Relaxed structures from a DFT study of trifluoroacetylacetone (enol) adsorbed on β-Si3N4(0001) with 6.0 NH2 and 6.0 NH per nm²

They can include metastable forms and reference structures, such as a clean host or a free molecule. Learned potentials proposed many of the starting structures, and made any amorphous part.

A slab (C5F3H50N69O2Si45), relaxed in r2SCAN+rVV10 with the first 60 atoms held:
174
Lattice="13.1581 0 0 -6.5791 11.3953 0 0 0 30" pbc="T T F"
H 10.907 0.976 5
H 6.859 1.361 5
H 1.971 1.461 5
H 4.328 4.775 5
H 0.28 5.159 5
H 8.55 5.26 5
H -2.251 8.573 5
H 6.859 8.957 5
H 1.971 9.058 5
H 4.546 1.866 5.36
H -0.657 2.727 5.36
H 9.268 3.005 5.359
H -2.033 5.664 5.36
H 5.922 6.525 5.36
H 2.689 6.803 5.359
H 4.546 9.463 5.36
H -0.657 10.323 5.36
H -3.89 10.602 5.359
N 8.772 0 6.197
Si 10.487 0.212 6.197
Si 7.731 1.379 6.197
Si 1.52 2.207 6.197
N -0.203 2.392 6.197
N 4.609 2.426 6.197
N 8.752 2.779 6.197
N 2.193 3.798 6.197
Si 3.908 4.011 6.197
Si 1.152 5.177 6.197
Si 8.099 6.006 6.197
N -1.97 6.225 6.197
N 6.376 6.191 6.197
N 2.173 6.577 6.197
N -4.386 7.597 6.197
Si -2.672 7.809 6.197
Si 7.731 8.975 6.197
Si 1.52 9.804 6.197
N -0.203 9.989 6.197
N 4.609 10.023 6.197
N -4.406 10.375 6.197
N 4.386 0 7.649
N 10.985 1.02 7.649
N 1.97 1.372 7.649
N 6.782 1.406 7.649
Si 5.059 1.591 7.649
Si -1.152 2.42 7.649
Si 9.251 3.586 7.649
N -2.193 3.799 7.649
N 4.406 4.818 7.649
N 0.203 5.205 7.649
N 8.549 5.171 7.649
Si -1.52 5.389 7.649
Si 5.427 6.218 7.649
Si 2.672 7.384 7.649
N 4.386 7.597 7.649
N -2.173 8.617 7.649
N 1.97 8.969 7.649
N 6.782 9.003 7.649
Si 5.059 9.188 7.649
Si -1.152 10.017 7.649
Si -3.908 11.183 7.649
N 8.774 0.001 9.125
Si 10.493 0.2 9.102
Si 7.739 1.39 9.104
Si 1.505 2.212 9.086
N -0.219 2.389 9.097
N 4.613 2.412 9.101
N 8.76 2.794 9.096
N 2.19 3.798 9.126
Si 3.912 4.002 9.102
Si 1.157 5.193 9.104
Si 8.085 6.007 9.103
N -1.961 6.211 9.096
N 6.36 6.191 9.095
N 2.181 6.591 9.095
N -4.387 7.598 9.128
Si -2.666 7.796 9.102
Si 7.736 8.985 9.103
Si 1.508 9.806 9.102
N -0.218 9.988 9.094
N 4.619 10.011 9.095
N -4.398 10.388 9.095
N 1.962 1.373 10.541
N 10.991 1.002 10.557
N 6.799 1.41 10.558
Si 5.082 1.588 10.562
Si -1.171 2.406 10.556
Si 9.243 3.606 10.559
N 4.394 4.813 10.551
N 0.218 5.218 10.558
N 8.536 5.181 10.556
Si -1.501 5.388 10.561
Si 5.413 6.208 10.556
Si 2.666 7.401 10.559
N -2.174 8.604 10.555
N 1.955 8.975 10.553
N 6.796 9.025 10.559
Si 5.074 9.187 10.56
Si -1.157 10.001 10.556
Si -3.9 11.189 10.552
N -2.192 3.799 10.654
N 4.386 7.601 10.651
N -2.187 11.393 10.653
Si 1.535 2.264 11.938
N -0.156 2.407 11.943
N 4.571 2.474 11.93
N 8.739 2.735 11.938
N 6.422 6.211 11.933
N -2.011 6.257 11.941
N 2.159 6.538 11.944
N -0.155 10.006 11.939
N 4.571 10.057 11.943
Si 10.475 0.231 12.026
Si 7.727 1.363 12.026
Si 3.907 4.046 12.03
Si 1.133 5.179 12.037
Si 8.116 6.009 12.024
Si -2.68 7.824 12.02
Si 7.719 8.96 12.025
Si 1.542 9.803 12.02
N -4.404 10.338 11.956
N 2.197 3.81 12.16
N -4.386 7.603 12.177
N 2.195 11.392 12.168
H 9.479 2.715 12.639
H -0.484 3.108 12.61
H -2.413 5.625 12.632
H 2.905 6.503 12.639
H 6.062 6.852 12.639
H 4.152 9.424 12.624
H -3.613 10.216 12.594
H -0.501 10.678 12.622
H 4.624 1.953 12.796
H 1.601 0.363 13.353
N 10.889 1.14 13.43
N 6.757 1.268 13.443
N 4.309 4.95 13.434
N 0.161 5.06 13.437
N 8.675 5.188 13.435
N -2.257 8.745 13.42
N 6.728 8.9 13.433
N 2.107 8.984 13.431
N 1.908 1.334 13.453
H 11.849 1.382 13.62
H 8.332 4.252 13.601
H 5.287 5.104 13.63
H 1.788 8.042 13.6
H -1.279 8.945 13.572
H 6.037 9.62 13.577
H -0.529 5.754 13.666
H 2.893 1.348 13.755
H 6.207 2.042 13.783
H 7.192 0.807 14.229
H 0.5 4.528 14.23
H 10.389 0.903 14.274
H 1.487 1.848 14.269
H 3.827 4.632 14.266
H 8.628 5.738 14.282
H -2.708 8.446 14.273
H 7.196 8.644 14.29
H 2.099 9.536 14.277
O 4.094 2.034 14.941
O 1.208 2.976 15.442
F 6.35 3.565 15.708
C 4.161 2.686 16.004
C 1.806 3.496 16.414
C 5.607 2.796 16.546
F 6.199 1.588 16.584
C 3.183 3.365 16.732
H 0.651 5.254 16.749
C 0.972 4.377 17.318
H 0.069 3.837 17.607
H 3.516 3.867 17.627
F 5.725 3.333 17.769
H 1.504 4.71 18.207

A slab (C5F3H50N69O2Si45), relaxed in r2SCAN+rVV10 with the first 60 atoms held:
174
Lattice="13.1581 0 0 -6.5791 11.3953 0 0 0 30" pbc="T T F"
H 10.907 0.976 5
H 6.859 1.361 5
H 1.971 1.461 5
H 4.328 4.775 5
H 0.28 5.159 5
H 8.55 5.26 5
H -2.251 8.573 5
H 6.859 8.957 5
H 1.971 9.058 5
H 4.546 1.866 5.36
H -0.657 2.727 5.36
H 9.268 3.005 5.359
H -2.033 5.664 5.36
H 5.922 6.525 5.36
H 2.689 6.803 5.359
H 4.546 9.463 5.36
H -0.657 10.323 5.36
H -3.89 10.602 5.359
N 8.772 0 6.197
Si 10.487 0.212 6.197
Si 7.731 1.379 6.197
Si 1.52 2.207 6.197
N -0.203 2.392 6.197
N 4.609 2.426 6.197
N 8.752 2.779 6.197
N 2.193 3.798 6.197
Si 3.908 4.011 6.197
Si 1.152 5.177 6.197
Si 8.099 6.006 6.197
N -1.97 6.225 6.197
N 6.376 6.191 6.197
N 2.173 6.577 6.197
N -4.386 7.597 6.197
Si -2.672 7.809 6.197
Si 7.731 8.975 6.197
Si 1.52 9.804 6.197
N -0.203 9.989 6.197
N 4.609 10.023 6.197
N -4.406 10.375 6.197
N 4.386 0 7.649
N 10.985 1.02 7.649
N 1.97 1.372 7.649
N 6.782 1.406 7.649
Si 5.059 1.591 7.649
Si -1.152 2.42 7.649
Si 9.251 3.586 7.649
N -2.193 3.799 7.649
N 4.406 4.818 7.649
N 0.203 5.205 7.649
N 8.549 5.171 7.649
Si -1.52 5.389 7.649
Si 5.427 6.218 7.649
Si 2.672 7.384 7.649
N 4.386 7.597 7.649
N -2.173 8.617 7.649
N 1.97 8.969 7.649
N 6.782 9.003 7.649
Si 5.059 9.188 7.649
Si -1.152 10.017 7.649
Si -3.908 11.183 7.649
N 8.774 0.001 9.126
Si 10.493 0.2 9.102
Si 7.739 1.39 9.104
Si 1.505 2.213 9.086
N -0.219 2.389 9.097
N 4.613 2.412 9.101
N 8.76 2.794 9.096
N 2.19 3.798 9.126
Si 3.912 4.002 9.102
Si 1.157 5.193 9.104
Si 8.085 6.007 9.103
N -1.961 6.211 9.096
N 6.36 6.191 9.095
N 2.181 6.592 9.095
N -4.387 7.598 9.128
Si -2.666 7.796 9.102
Si 7.736 8.985 9.103
Si 1.508 9.806 9.101
N -0.218 9.988 9.094
N 4.619 10.011 9.095
N -4.398 10.388 9.095
N 1.963 1.373 10.541
N 10.991 1.002 10.557
N 6.799 1.41 10.558
Si 5.082 1.589 10.562
Si -1.171 2.407 10.556
Si 9.243 3.606 10.559
N 4.394 4.814 10.55
N 0.218 5.218 10.558
N 8.537 5.182 10.556
Si -1.501 5.388 10.561
Si 5.413 6.209 10.556
Si 2.666 7.402 10.559
N -2.174 8.604 10.555
N 1.955 8.975 10.553
N 6.796 9.025 10.559
Si 5.074 9.187 10.56
Si -1.157 10.001 10.556
Si -3.901 11.189 10.552
N -2.192 3.799 10.654
N 4.385 7.601 10.651
N -2.188 11.394 10.653
Si 1.535 2.265 11.938
N -0.155 2.407 11.944
N 4.571 2.475 11.93
N 8.739 2.735 11.938
N 6.422 6.212 11.933
N -2.011 6.257 11.94
N 2.159 6.539 11.944
N -0.155 10.007 11.938
N 4.571 10.057 11.943
Si 10.475 0.231 12.026
Si 7.727 1.363 12.026
Si 3.907 4.047 12.03
Si 1.133 5.179 12.037
Si 8.116 6.009 12.023
Si -2.68 7.824 12.02
Si 7.719 8.961 12.025
Si 1.542 9.803 12.02
N -4.404 10.339 11.956
N 2.197 3.811 12.159
N -4.386 7.604 12.177
N 2.195 11.392 12.168
H 9.479 2.715 12.639
H -0.484 3.109 12.61
H -2.413 5.625 12.632
H 2.905 6.503 12.639
H 6.062 6.852 12.639
H 4.152 9.424 12.624
H -3.614 10.218 12.596
H -0.501 10.679 12.622
H 4.626 1.954 12.797
H 1.598 0.368 13.361
N 10.889 1.14 13.43
N 6.757 1.268 13.443
N 4.31 4.951 13.433
N 0.16 5.06 13.436
N 8.675 5.188 13.435
N -2.257 8.745 13.42
N 6.728 8.9 13.433
N 2.107 8.984 13.43
N 1.911 1.338 13.455
H 11.849 1.382 13.62
H 8.332 4.252 13.6
H 5.288 5.105 13.629
H 1.788 8.042 13.599
H -1.279 8.945 13.572
H 6.036 9.619 13.578
H -0.53 5.755 13.665
H 2.897 1.346 13.751
H 6.208 2.042 13.783
H 7.193 0.808 14.229
H 0.499 4.529 14.23
H 10.389 0.903 14.274
H 1.497 1.858 14.271
H 3.827 4.636 14.266
H 8.627 5.738 14.282
H -2.708 8.446 14.273
H 7.196 8.644 14.29
H 2.098 9.535 14.277
O 4.099 2.038 14.944
O 1.221 2.994 15.438
F 6.364 3.571 15.702
C 4.171 2.7 16
C 1.822 3.529 16.4
C 5.618 2.806 16.542
F 6.206 1.596 16.583
C 3.198 3.396 16.719
H 0.656 5.287 16.699
C 0.994 4.43 17.289
H 0.1 3.892 17.607
H 3.536 3.91 17.607
F 5.738 3.345 17.764
H 1.534 4.795 18.16
